Relaxed point defects in HgInPSe (R3m)

Each is one defect in a periodic cell, named by the atoms that it adds and removes. Nearby atoms may have rearranged, and its site needn't be the most stable one. Unless it was free, the lattice is the bulk crystal's, which may come from another functional.

Hg in place of one P atom (Hg13In12P11Se12, charge +3), relaxed in r2SCAN:
48
Lattice="-8.4725 2.4458 -7.0474 -2.1181 -8.5603 -7.0474 -10.5906 1.2229 7.0474" pbc="T T T"
Hg -10.617 -6.115 -11.892
In -10.562 -3.174 -10.637
Se -4.364 -7.258 -8.2
Se -10.592 -3.781 -8.172
Se -14.846 -3.655 -8.199
Se -6.304 -3.641 -8.175
Se -8.467 -0.152 -8.203
Hg -16.933 -4.964 -7.06
Hg -10.712 -1.297 -7.084
Hg -12.842 -4.909 -6.999
Hg -8.377 -4.838 -7.002
Hg -14.856 -1.246 -7.006
P -4.256 -4.868 -4.571
P -16.899 -4.827 -4.59
P -10.575 -1.29 -4.613
P -6.345 -1.25 -4.569
P -18.984 -1.216 -4.59
P -14.807 -1.21 -4.551
P -12.764 2.496 -4.613
P -12.684 -4.895 -4.547
P -8.44 -4.871 -4.547
In -14.803 -6.095 -3.804
In -10.549 -6.095 -3.83
In -6.351 -6.096 -3.756
In -12.724 -2.468 -3.801
In -8.457 -2.449 -3.755
In -4.215 -2.433 -3.805
In -14.858 1.222 -3.8
In -16.894 -2.416 -3.727
In -10.996 0.993 -3.682
In -5.905 0.998 -3.588
Se -10.529 -6.082 -1.169
Se -8.466 -2.477 -1.152
Se -4.266 -2.463 -1.182
Se -12.673 -2.389 -1.178
Se -14.76 1.22 -1.177
Se -10.547 1.246 -1.178
Se -6.456 1.279 -1.125
Hg -14.738 -3.588 0.012
Hg -10.642 -3.628 -0.013
Hg -8.553 -0.114 0.045
Hg -4.363 -0.067 -0.036
Hg -16.83 0.034 0.013
Hg -12.678 0.015 0.052
P -12.69 0.016 2.513
P -8.468 0.019 2.497
In -10.57 -1.211 3.242
Hg -10.644 1.191 6.158

Hg in place of one P atom (Hg13In12P11Se12, charge -1), loosely relaxed in r2SCAN:
48
Lattice="-8.4725 2.4458 -7.0474 -2.1181 -8.5603 -7.0474 -10.5906 1.2229 7.0474" pbc="T T T"
Hg -10.763 -6.22 -11.507
In -10.814 -3.565 -11.023
Se -14.735 -3.669 -8.259
Se -6.35 -3.666 -8.312
Se -10.558 -3.548 -8.311
Se -4.034 -7.472 -8.166
Se -8.478 0.253 -8.158
Hg -8.497 -4.901 -7.193
Hg -4.334 -5.038 -7.146
Hg -12.578 -4.802 -7.064
Hg -6.523 -1.235 -7.144
Hg -16.783 -4.955 -7.024
Hg -10.526 -1.138 -7.004
Hg -20.444 -4.439 -6.915
P -8.514 -4.913 -4.711
P -4.41 -4.802 -4.666
P -6.365 -1.421 -4.663
P -16.959 -4.968 -4.559
P -12.743 -4.899 -4.578
P -14.886 -1.257 -4.582
P -19.135 -1.193 -4.555
P -10.652 -1.229 -4.515
P -12.75 2.401 -4.513
In -6.375 0.972 -3.964
In -10.607 -6.122 -3.915
In -17.032 -2.496 -3.877
In -6.43 -6.129 -3.843
In -12.757 -2.474 -3.812
In -8.528 -2.5 -3.842
In -4.269 -2.464 -3.754
In -14.879 1.194 -3.807
In -14.843 -6.124 -3.734
In -10.767 1.128 -3.424
Se -10.112 -5.839 -1.375
Se -6.23 1.19 -1.257
Se -12.748 -2.475 -1.175
Se -8.42 -2.363 -1.211
Se -14.863 1.194 -1.173
Se -4.24 -2.455 -1.137
Se -10.681 1.167 -0.852
Hg -6.388 -3.691 -0.013
Hg -10.553 -3.493 0.028
Hg -4.137 -0.006 0.046
Hg -8.324 0.069 -0.008
Hg -12.913 -0.131 0.116
P -8.499 -0.024 2.477
P -12.754 -0.025 2.569
In -10.612 -1.229 3.322

Hg in place of one P atom (Hg13In12P11Se12, charge -3), loosely relaxed in r2SCAN:
48
Lattice="-8.4725 2.4458 -7.0474 -2.1181 -8.5603 -7.0474 -10.5906 1.2229 7.0474" pbc="T T T"
Hg -10.593 -6.103 -13.172
In -10.463 -3.625 -11.111
Hg -10.629 -6.137 -10.242
Se -6.403 -3.696 -8.276
Se -4.078 -7.433 -8.203
Se -14.782 -3.65 -8.238
Se -10.583 -3.489 -8.217
Se -8.473 0.191 -8.196
Hg -16.993 -4.849 -7.163
Hg -8.618 -4.976 -7.118
Hg -4.349 -5.01 -7.098
Hg -12.619 -4.909 -7.101
Hg -6.504 -1.261 -7.1
Hg -14.805 -1.211 -7.036
Hg -10.472 -1.148 -6.974
P -16.775 -4.858 -4.67
P -12.671 -4.956 -4.594
P -8.404 -4.851 -4.611
P -4.216 -4.883 -4.607
P -14.815 -1.212 -4.552
P -6.341 -1.204 -4.608
P -10.661 -1.297 -4.497
P -12.806 2.425 -4.492
In -6.249 1.31 -4.038
In -16.946 -2.439 -3.859
In -14.789 -6.14 -3.755
In -10.496 -6.054 -3.782
In -6.301 -6.119 -3.823
In -12.75 -2.537 -3.797
In -4.339 -2.501 -3.759
In -8.454 -2.395 -3.825
In -10.734 1.139 -3.767
In -14.93 1.239 -3.799
Se -10.679 -6.168 -1.189
Se -12.756 -2.479 -1.163
Se -8.434 -2.417 -1.192
Se -6.189 1.134 -1.158
Se -14.871 1.193 -1.164
Se -4.218 -2.439 -1.127
Se -10.775 1.116 -0.999
Hg -10.57 -3.739 -0.112
Hg -8.445 0.081 -0.052
Hg -12.835 -0.084 0.148
Hg -4.105 0.053 0.082
P -10.48 -3.524 2.381
P -8.512 0.072 2.455
P -12.797 -0.044 2.601
In -10.601 -1.162 3.299

Hg in place of one P atom (Hg13In12P11Se12, charge +2, atomic moments summing to 0.5 μB), relaxed in r2SCAN:
48
Lattice="-8.4725 2.4458 -7.0474 -2.1181 -8.5603 -7.0474 -10.5906 1.2229 7.0474" pbc="T T T"
Hg -10.565 -6.098 -11.756
In -10.658 -3.407 -10.802
Se -4.336 -7.25 -8.184
Se -14.833 -3.658 -8.206
Se -10.581 -3.711 -8.219
Se -6.342 -3.663 -8.217
Se -8.447 -0.138 -8.19
Hg -10.688 -1.282 -7.052
Hg -16.913 -4.951 -7.025
Hg -8.438 -4.873 -7.034
Hg -12.753 -4.849 -7.017
Hg -14.857 -1.246 -7.02
P -16.931 -4.861 -4.563
P -8.468 -4.886 -4.571
P -4.296 -4.808 -4.57
P -10.566 -1.275 -4.58
P -6.316 -1.311 -4.569
P -19.034 -1.226 -4.565
P -14.809 -1.21 -4.555
P -12.749 2.5 -4.581
P -12.697 -4.885 -4.549
In -14.825 -6.086 -3.793
In -10.571 -6.105 -3.829
In -6.359 -6.069 -3.77
In -12.722 -2.462 -3.787
In -8.44 -2.467 -3.769
In -16.921 -2.427 -3.779
In -4.187 -2.413 -3.775
In -6.16 1.041 -3.756
In -14.851 1.222 -3.787
In -10.948 1.024 -3.658
Se -10.508 -6.072 -1.164
Se -8.463 -2.462 -1.158
Se -4.243 -2.451 -1.155
Se -12.678 -2.395 -1.165
Se -14.767 1.219 -1.165
Se -6.383 1.252 -1.172
Se -10.523 1.259 -1.147
Hg -14.791 -3.56 0.019
Hg -10.622 -3.621 0.02
Hg -8.45 -0.064 0.027
Hg -4.332 -0.059 -0.005
Hg -16.831 -0.028 0.02
Hg -12.675 0.017 0.049
P -12.67 0.028 2.519
P -8.465 0.007 2.495
In -10.573 -1.233 3.248
Hg -10.62 1.199 6.219

Hg in place of one P atom (Hg13In12P11Se12, charge -2, atomic moments summing to 0.6 μB), relaxed in r2SCAN:
48
Lattice="-8.4725 2.4458 -7.0474 -2.1181 -8.5603 -7.0474 -10.5906 1.2229 7.0474" pbc="T T T"
Hg -10.797 -6.235 -11.489
In -10.655 -3.629 -10.956
Se -14.734 -3.663 -8.255
Se -6.326 -3.654 -8.3
Se -4.085 -7.462 -8.201
Se -10.555 -3.522 -8.241
Se -8.494 0.202 -8.192
Hg -8.488 -4.897 -7.193
Hg -4.331 -5.044 -7.093
Hg -16.81 -4.948 -7.054
Hg -12.588 -4.844 -7.088
Hg -6.525 -1.232 -7.092
Hg -10.525 -1.119 -6.964
Hg -20.549 -4.506 -6.934
P -8.447 -4.874 -4.703
P -12.732 -4.956 -4.596
P -16.904 -4.932 -4.584
P -4.309 -4.872 -4.615
P -6.376 -1.294 -4.613
P -19.076 -1.157 -4.58
P -14.868 -1.246 -4.584
P -10.694 -1.291 -4.493
P -12.822 2.396 -4.492
In -10.546 -6.085 -3.929
In -16.999 -2.475 -3.877
In -6.354 1.145 -3.896
In -14.845 -6.154 -3.756
In -6.383 -6.135 -3.845
In -12.783 -2.539 -3.817
In -8.509 -2.455 -3.843
In -4.33 -2.498 -3.784
In -14.944 1.205 -3.814
In -10.801 1.105 -3.543
Se -10.156 -5.865 -1.376
Se -12.76 -2.492 -1.179
Se -8.413 -2.366 -1.207
Se -4.228 -2.447 -1.152
Se -14.881 1.189 -1.176
Se -6.207 1.181 -1.186
Se -10.703 1.155 -0.934
Hg -6.358 -3.677 -0.017
Hg -10.558 -3.526 -0.002
Hg -8.369 0.079 -0.034
Hg -12.887 -0.118 0.095
Hg -4.116 -0.012 0.087
P -8.538 0.016 2.457
P -12.794 -0.048 2.554
In -10.635 -1.209 3.3

Hg in place of one In atom (Hg13In11P12Se12, charge -1), relaxed in r2SCAN:
48
Lattice="-8.4725 2.4458 -7.0474 -2.1181 -8.5603 -7.0474 -10.5906 1.2229 7.0474" pbc="T T T"
P -10.59 -6.118 -11.589
In -10.577 -3.677 -10.811
Se -4.219 -7.356 -8.196
Se -14.873 -3.673 -8.236
Se -10.602 -3.696 -8.19
Se -6.305 -3.647 -8.221
Se -8.477 0.013 -8.198
Hg -8.433 -4.882 -7.05
Hg -21.089 -4.851 -7.02
Hg -17.076 -4.859 -7.008
Hg -12.822 -4.882 -7.016
Hg -14.865 -1.251 -7.045
Hg -10.606 -1.253 -7.043
P -12.723 -4.877 -4.556
P -8.431 -4.871 -4.587
P -4.204 -4.886 -4.56
P -14.806 -1.212 -4.564
P -10.578 -1.225 -4.56
P -6.328 -1.202 -4.562
P -12.703 2.452 -4.558
P -16.944 -4.886 -4.534
P -19.059 -1.225 -4.533
Hg -10.573 -6.106 -4.063
In -14.813 -6.095 -3.785
In -6.343 -6.093 -3.821
In -12.701 -2.457 -3.798
In -8.443 -2.451 -3.825
In -16.924 -2.432 -3.799
In -4.215 -2.438 -3.799
In -14.834 1.233 -3.797
In -10.595 1.217 -3.789
In -6.349 1.234 -3.765
Se -10.591 -6.119 -1.222
Se -8.495 -2.495 -1.192
Se -4.237 -2.453 -1.166
Se -12.673 -2.442 -1.158
Se -14.802 1.246 -1.157
Se -10.57 1.229 -1.161
Se -6.374 1.213 -1.143
Hg -10.623 -3.804 0.041
Hg -14.805 -3.688 0.003
Hg -8.514 -0.114 0.029
Hg -16.945 0.02 0.001
Hg -12.709 -0.006 0.012
Hg -4.259 -0.009 0.006
P -12.691 0.012 2.496
P -8.466 -0.022 2.488
In -10.569 -1.217 3.26

In in place of one Se atom (Hg12In13P12Se11, charge +1), loosely relaxed in r2SCAN:
48
Lattice="-8.4725 2.4458 -7.0474 -2.1181 -8.5603 -7.0474 -10.5906 1.2229 7.0474" pbc="T T T"
P -10.541 -6.065 -11.47
In -10.549 -3.586 -10.777
Se -6.372 -3.676 -8.263
Se -4.256 -7.249 -8.221
Se -14.867 -3.715 -8.183
Se -8.381 0.147 -8.166
Se -10.558 -3.583 -8.148
Hg -17.011 -5.175 -7.18
Hg -8.455 -4.915 -7.105
Hg -12.702 -4.826 -7.053
Hg -4.285 -4.815 -6.988
Hg -6.371 -1.276 -7.014
Hg -10.556 -1.137 -7.021
Hg -8.816 2.44 -6.834
P -16.927 -4.877 -4.656
P -8.398 -4.866 -4.595
P -19.065 -1.159 -4.565
P -14.81 -1.233 -4.624
P -12.657 -4.859 -4.537
P -4.215 -4.872 -4.523
P -10.551 -1.18 -4.543
P -6.339 -1.226 -4.54
P -12.66 2.45 -4.545
In -10.506 -6.163 -4.189
In -16.949 -2.426 -3.869
In -14.805 -6.071 -3.828
In -6.313 -6.126 -3.761
In -12.681 -2.391 -3.813
In -8.463 -2.426 -3.758
In -4.215 -2.427 -3.771
In -14.762 1.189 -3.82
In -6.277 1.217 -3.795
In -10.568 1.238 -3.722
In -10.6 -6.181 -1.182
Se -12.836 -2.286 -1.192
Se -14.752 0.992 -1.202
Se -6.331 1.186 -1.156
Se -8.628 -2.623 -1.15
Se -4.23 -2.443 -1.144
Se -10.517 1.269 -1.105
Hg -6.413 -3.674 -0.051
Hg -8.461 -0.178 -0.111
Hg -11.047 -3.828 0.003
Hg -4.242 -0.016 0.027
Hg -12.591 0.035 0.112
P -8.411 -0.068 2.405
P -12.672 0.029 2.558
In -10.547 -1.186 3.28

In in place of one Se atom (Hg12In13P12Se11, charge +3), relaxed in r2SCAN:
48
Lattice="-8.4725 2.4458 -7.0474 -2.1181 -8.5603 -7.0474 -10.5906 1.2229 7.0474" pbc="T T T"
P -10.571 -6.109 -11.512
In -10.609 -3.644 -10.837
Se -6.356 -3.714 -8.252
Se -14.782 -3.6 -8.265
Se -4.275 -7.274 -8.245
Se -10.562 -3.622 -8.21
Se -8.393 0.071 -8.218
Hg -12.687 -4.859 -7.077
Hg -8.493 -4.903 -7.078
Hg -4.291 -4.872 -6.99
Hg -6.379 -1.406 -6.98
Hg -10.705 -1.268 -6.987
Hg -14.749 -1.182 -7.003
Hg -16.508 -4.936 -6.892
P -12.724 -4.86 -4.579
P -8.449 -4.891 -4.592
P -14.796 -1.239 -4.555
P -12.682 2.43 -4.579
P -16.955 -4.899 -4.503
P -4.245 -4.898 -4.544
P -6.359 -1.256 -4.536
P -19.062 -1.234 -4.526
P -10.554 -1.192 -4.542
In -10.59 -6.111 -4.193
In -6.357 -6.151 -3.856
In -14.779 1.202 -3.854
In -14.805 -6.129 -3.817
In -8.484 -2.459 -3.803
In -4.242 -2.465 -3.808
In -16.914 -2.429 -3.83
In -12.655 -2.418 -3.817
In -6.348 1.167 -3.793
In -10.593 1.232 -3.748
In -16.938 3.276 -1.543
Se -8.46 -2.58 -1.174
Se -12.77 -2.434 -1.195
Se -4.195 -2.429 -1.184
Se -14.889 1.243 -1.192
Se -6.347 1.216 -1.166
Se -10.574 1.246 -1.13
Hg -8.459 -0.098 -0.138
Hg -12.631 -0.028 0.025
Hg -4.282 -0.029 0.006
Hg -10.674 -3.27 0.122
Hg -0.463 -0.026 0.211
P -8.468 -0.054 2.414
P -12.736 0.004 2.484
In -10.631 -1.222 3.228

In in place of one Se atom (Hg12In13P12Se11, charge -1), loosely relaxed in r2SCAN:
48
Lattice="-8.4725 2.4458 -7.0474 -2.1181 -8.5603 -7.0474 -10.5906 1.2229 7.0474" pbc="T T T"
Hg -10.548 -6.066 -13.715
P -10.526 -6.075 -11.279
In -10.562 -3.569 -10.691
Se -15.142 -3.718 -8.308
Se -4.022 -7.34 -8.162
Se -6.281 -3.622 -8.234
Se -8.36 0.205 -8.161
Se -10.666 -3.563 -8.097
Hg -8.469 -4.898 -7.286
Hg -13.012 -4.787 -7.189
Hg -10.512 -1.072 -7.044
Hg -17.452 -5.092 -6.846
P -8.407 -4.852 -4.798
P -12.692 -4.847 -4.733
P -4.202 -4.872 -4.554
P -14.795 -1.207 -4.649
P -10.547 -1.176 -4.561
P -6.319 -1.201 -4.553
P -12.645 2.457 -4.562
P -16.866 -4.914 -4.418
P -19.043 -1.148 -4.423
In -10.527 -6.08 -4.085
In -6.367 -6.076 -3.868
In -8.442 -2.475 -3.864
In -12.683 -2.437 -3.859
In -14.802 1.233 -3.857
In -14.708 -6.087 -3.779
In -16.899 -2.421 -3.814
In -4.2 -2.424 -3.787
In -10.585 1.225 -3.682
In -6.254 1.2 -3.645
In -10.605 -6.142 -1.374
Se -8.676 -2.715 -1.259
Se -4.251 -2.46 -1.16
Se -12.704 -2.369 -1.222
Se -14.748 1.182 -1.22
Se -6.311 1.096 -1.051
Se -10.55 1.238 -1.089
Hg -6.475 -3.743 -0.085
Hg -8.536 -0.341 -0.133
Hg -14.773 -3.625 0.002
Hg -16.874 0.037 0.003
Hg -12.702 -0.005 0.039
Hg -4.078 -0.017 0.002
Hg -11.043 -4.035 0.202
P -8.423 -0.014 2.318
P -12.663 0.025 2.519
In -10.508 -1.138 3.269

In in place of one Se atom (Hg12In13P12Se11, charge -3), loosely relaxed in r2SCAN:
48
Lattice="-8.4725 2.4458 -7.0474 -2.1181 -8.5603 -7.0474 -10.5906 1.2229 7.0474" pbc="T T T"
P -10.66 -6.149 -11.427
In -10.564 -3.676 -10.76
Se -14.697 -3.629 -8.264
Se -8.657 -0.049 -8.276
Se -4.148 -7.452 -8.115
Se -10.564 -3.799 -8.149
Hg -8.22 -4.835 -7.231
Hg -12.784 -5.072 -7.091
Hg -10.659 -1.342 -7.074
Hg -14.809 -1.204 -7.006
Hg -20.877 -4.844 -6.855
Hg -16.949 -4.154 -6.634
P -8.408 -4.88 -4.748
P -12.72 -4.938 -4.621
P -19.054 -1.277 -4.562
P -10.618 -1.261 -4.575
P -6.343 -1.166 -4.586
P -12.752 2.441 -4.551
P -4.201 -4.9 -4.545
P -14.8 -1.217 -4.501
P -16.864 -4.872 -4.242
In -10.529 -6.14 -4.026
In -8.444 -2.462 -3.894
In -6.355 -6.097 -3.829
In -4.222 -2.426 -3.822
In -14.934 1.267 -3.813
In -14.766 -6.226 -3.717
In -12.698 -2.526 -3.722
In -10.663 1.177 -3.745
In -6.355 1.253 -3.712
In -16.946 -2.379 -3.636
In -10.407 -6.848 -1.439
Se -8.465 -2.636 -1.298
Se -4.246 -2.415 -1.178
Se -15.056 1.732 -1.204
Se -12.426 -2.671 -1.109
Se -16.676 -2.266 -1.05
Se -10.801 1.072 -1.143
Se -6.414 1.197 -1.099
Hg -13.278 -0.183 -0.316
Hg -8.663 -0.26 -0.219
Hg -10.49 -4.413 -0.067
Hg -14.626 -3.777 0.006
Hg -4.242 0.049 0.006
Hg -17.045 0.267 -0.03
P -8.553 -0.07 2.239
P -12.757 -0.015 2.32
In -10.664 -1.262 3.153

In in place of one Se atom (Hg12In13P12Se11, charge +2, atomic moments summing to 0.5 μB), loosely relaxed in r2SCAN:
48
Lattice="-8.4725 2.4458 -7.0474 -2.1181 -8.5603 -7.0474 -10.5906 1.2229 7.0474" pbc="T T T"
P -10.552 -6.083 -11.514
In -10.59 -3.624 -10.792
Se -4.229 -7.265 -8.231
Se -14.895 -3.668 -8.202
Se -6.384 -3.68 -8.238
Se -10.588 -3.595 -8.166
Se -8.396 0.107 -8.197
Hg -8.502 -4.932 -7.12
Hg -12.723 -4.84 -7.086
Hg -16.821 -5.181 -7.023
Hg -4.312 -4.835 -6.987
Hg -6.396 -1.287 -7.004
Hg -10.564 -1.146 -7.027
Hg -8.785 2.394 -6.885
P -16.945 -4.881 -4.565
P -12.692 -4.863 -4.57
P -8.431 -4.877 -4.607
P -14.798 -1.223 -4.581
P -10.554 -1.189 -4.556
P -12.664 2.45 -4.558
P -4.232 -4.882 -4.53
P -19.061 -1.198 -4.503
P -6.347 -1.238 -4.541
In -10.551 -6.155 -4.214
In -14.8 -6.113 -3.823
In -6.341 -6.127 -3.795
In -16.916 -2.422 -3.827
In -12.665 -2.408 -3.824
In -8.474 -2.441 -3.787
In -4.223 -2.439 -3.789
In -14.768 1.218 -3.829
In -6.322 1.192 -3.781
In -10.576 1.23 -3.749
Se -8.553 -2.604 -1.159
Se -12.808 -2.369 -1.195
Se -4.217 -2.442 -1.162
Se -14.819 1.081 -1.202
Se -6.335 1.174 -1.151
In -10.53 -6.105 -1.122
Se -10.539 1.256 -1.13
Hg -8.477 -0.138 -0.095
Hg -6.346 -3.654 0.002
Hg -12.633 0.03 0.044
Hg -4.234 -0.03 0.02
Hg -10.86 -3.566 0.083
P -8.435 -0.067 2.416
P -12.695 0.008 2.504
In -10.577 -1.185 3.261

In in place of one Se atom (Hg12In13P12Se11, charge -2, atomic moments summing to 0.6 μB), loosely relaxed in r2SCAN:
48
Lattice="-8.4725 2.4458 -7.0474 -2.1181 -8.5603 -7.0474 -10.5906 1.2229 7.0474" pbc="T T T"
P -10.583 -6.132 -11.352
In -10.583 -3.654 -10.706
Se -14.989 -3.74 -8.326
Se -6.225 -3.579 -8.206
Se -8.453 0.179 -8.164
Se -4.125 -7.42 -8.13
Se -10.631 -3.634 -8.109
Hg -8.378 -4.898 -7.316
Hg -12.922 -4.879 -7.169
Hg -10.516 -1.132 -7.068
Hg -17.285 -4.904 -6.784
Hg -20.872 -4.62 -6.758
P -8.41 -4.9 -4.824
P -12.717 -4.91 -4.701
P -4.201 -4.911 -4.578
P -14.811 -1.25 -4.629
P -10.58 -1.236 -4.579
P -6.334 -1.223 -4.58
P -12.691 2.412 -4.577
P -19.061 -1.215 -4.425
P -16.879 -4.95 -4.334
In -10.536 -6.138 -4.111
In -6.361 -6.114 -3.892
In -8.449 -2.512 -3.907
In -16.92 -2.452 -3.773
In -12.701 -2.493 -3.839
In -4.223 -2.463 -3.806
In -14.841 1.2 -3.845
In -14.733 -6.155 -3.718
In -10.612 1.18 -3.732
In -6.322 1.179 -3.663
In -10.471 -6.225 -1.433
Se -8.591 -2.707 -1.298
Se -12.654 -2.466 -1.208
Se -4.263 -2.498 -1.178
Se -14.791 1.261 -1.212
Se -6.387 1.095 -1.065
Se -10.622 1.165 -1.122
Hg -6.44 -3.786 -0.069
Hg -8.602 -0.363 -0.146
Hg -14.752 -3.712 -0.031
Hg -12.82 -0.075 -0.001
Hg -4.178 -0.049 -0.018
Hg -16.938 0.128 -0.029
Hg -10.842 -4.097 0.153
P -8.473 -0.076 2.307
P -12.688 -0.022 2.496
In -10.553 -1.213 3.296

In in place of one P atom (Hg12In13P11Se12, charge -2), loosely relaxed in r2SCAN:
48
Lattice="-8.4725 2.4458 -7.0474 -2.1181 -8.5603 -7.0474 -10.5906 1.2229 7.0474" pbc="T T T"
In -10.618 -6.129 -11.59
In -10.485 -3.568 -10.829
Se -4.325 -7.316 -8.32
Se -6.327 -3.653 -8.254
Se -8.495 -0.091 -8.318
Se -14.818 -3.656 -8.228
Se -10.577 -3.57 -8.159
Hg -17.014 -4.878 -7.085
Hg -12.696 -4.892 -7.098
Hg -8.49 -4.901 -7.116
Hg -4.284 -4.959 -7.017
Hg -14.816 -1.22 -7.045
Hg -6.426 -1.229 -7.019
Hg -10.588 -1.183 -6.933
P -16.832 -4.868 -4.622
P -12.659 -4.93 -4.61
P -8.365 -4.827 -4.628
P -14.81 -1.211 -4.565
P -18.983 -1.123 -4.621
P -4.194 -4.878 -4.547
P -10.655 -1.283 -4.471
P -6.321 -1.191 -4.547
P -12.792 2.421 -4.472
In -14.784 -6.121 -3.863
In -10.469 -6.04 -3.895
In -6.3 -6.118 -3.815
In -12.746 -2.523 -3.798
In -4.293 -2.477 -3.788
In -16.93 -2.433 -3.843
In -8.448 -2.393 -3.813
In -14.912 1.231 -3.799
In -6.222 1.263 -3.774
In -10.692 1.163 -3.696
Se -10.552 -6.094 -1.304
Se -12.736 -2.485 -1.168
Se -8.454 -2.446 -1.179
Se -14.867 1.216 -1.168
Se -4.214 -2.436 -1.146
Se -6.259 1.183 -1.106
Se -10.687 1.165 -1.043
Hg -10.608 -3.741 -0.037
Hg -8.465 0.006 -0.047
Hg -12.812 -0.068 0.051
Hg -4.196 -0.026 0.115
P -8.482 0.067 2.44
P -12.757 -0.022 2.515
In -10.579 -1.167 3.187
Hg -10.642 1.192 6.937

In in place of one P atom (Hg12In13P11Se12, charge -1, atomic moments summing to 0.6 μB), loosely relaxed in r2SCAN:
48
Lattice="-8.4725 2.4458 -7.0474 -2.1181 -8.5603 -7.0474 -10.5906 1.2229 7.0474" pbc="T T T"
In -10.61 -6.124 -11.738
In -10.493 -3.576 -10.861
Se -4.376 -7.253 -8.278
Se -8.47 -0.179 -8.286
Se -14.813 -3.65 -8.196
Se -6.35 -3.669 -8.226
Se -10.571 -3.642 -8.198
Hg -16.982 -4.887 -7.051
Hg -12.693 -4.915 -7.079
Hg -8.506 -4.914 -7.035
Hg -4.27 -4.86 -6.976
Hg -10.634 -1.271 -6.951
Hg -6.341 -1.271 -6.977
Hg -14.789 -1.204 -7.039
P -16.816 -4.857 -4.587
P -12.654 -4.932 -4.592
P -8.393 -4.843 -4.554
P -14.797 -1.204 -4.557
P -18.975 -1.126 -4.585
P -4.198 -4.856 -4.516
P -10.644 -1.32 -4.49
P -6.308 -1.202 -4.516
P -12.824 2.455 -4.49
In -14.766 -6.124 -3.852
In -10.735 1.144 -3.867
In -10.5 -6.059 -3.811
In -6.298 -6.099 -3.779
In -12.75 -2.523 -3.78
In -4.25 -2.45 -3.787
In -16.911 -2.421 -3.82
In -8.435 -2.399 -3.779
In -14.915 1.228 -3.781
In -6.222 1.268 -3.817
Se -10.613 -6.132 -1.19
Se -12.714 -2.464 -1.154
Se -14.843 1.223 -1.155
Se -10.603 1.212 -1.188
Se -6.317 1.226 -1.153
Se -8.451 -2.447 -1.149
Se -4.185 -2.416 -1.142
Hg -10.604 -3.713 -0.001
Hg -12.701 0 -0.013
Hg -8.478 0.02 -0.032
Hg -4.294 -0.014 0.097
P -12.722 -0.002 2.475
P -8.48 0.072 2.455
In -10.573 -1.16 3.189
Hg -10.803 1.085 6.679

In in place of one Hg atom (Hg11In13P12Se12, charge +1), relaxed in r2SCAN:
48
Lattice="-8.4725 2.4458 -7.0474 -2.1181 -8.5603 -7.0474 -10.5906 1.2229 7.0474" pbc="T T T"
P -10.578 -6.106 -11.73
In -10.587 -3.666 -10.867
Se -4.226 -7.344 -8.175
Se -14.83 -3.664 -8.209
Se -10.589 -3.677 -8.235
Se -6.373 -3.676 -8.207
Se -8.469 0.012 -8.178
Hg -16.883 -4.95 -6.995
Hg -12.726 -4.908 -7.043
Hg -8.518 -4.913 -7.017
Hg -4.263 -4.837 -7.015
Hg -10.685 -1.272 -7.023
Hg -6.31 -1.267 -7.014
Hg -14.864 -1.235 -7.028
P -12.701 -4.879 -4.562
P -14.811 -1.209 -4.555
P -10.578 -1.22 -4.559
P -12.703 2.46 -4.557
P -16.928 -4.879 -4.526
P -8.479 -4.891 -4.544
P -4.235 -4.883 -4.547
P -19.053 -1.209 -4.53
P -6.35 -1.22 -4.546
In -14.803 -6.111 -3.798
In -10.599 -6.117 -3.81
In -6.357 -6.105 -3.792
In -16.923 -2.424 -3.793
In -12.697 -2.435 -3.798
In -8.469 -2.446 -3.792
In -4.222 -2.434 -3.8
In -14.816 1.232 -3.796
In -10.58 1.232 -3.834
In -6.348 1.23 -3.82
Se -8.484 -2.459 -1.162
Se -12.715 -2.437 -1.166
Se -4.246 -2.447 -1.172
Se -14.82 1.221 -1.165
Se -10.568 1.236 -1.2
Se -6.369 1.234 -1.187
Se -10.581 -6.119 -1.126
Hg -10.634 -3.614 0.047
Hg -4.343 -0.051 0.026
Hg -12.695 0.006 -0.002
Hg -8.502 -0.023 0.001
P -12.697 0.012 2.482
P -8.461 0.005 2.483
In -10.582 -1.197 3.244
In -10.583 1.225 6.851
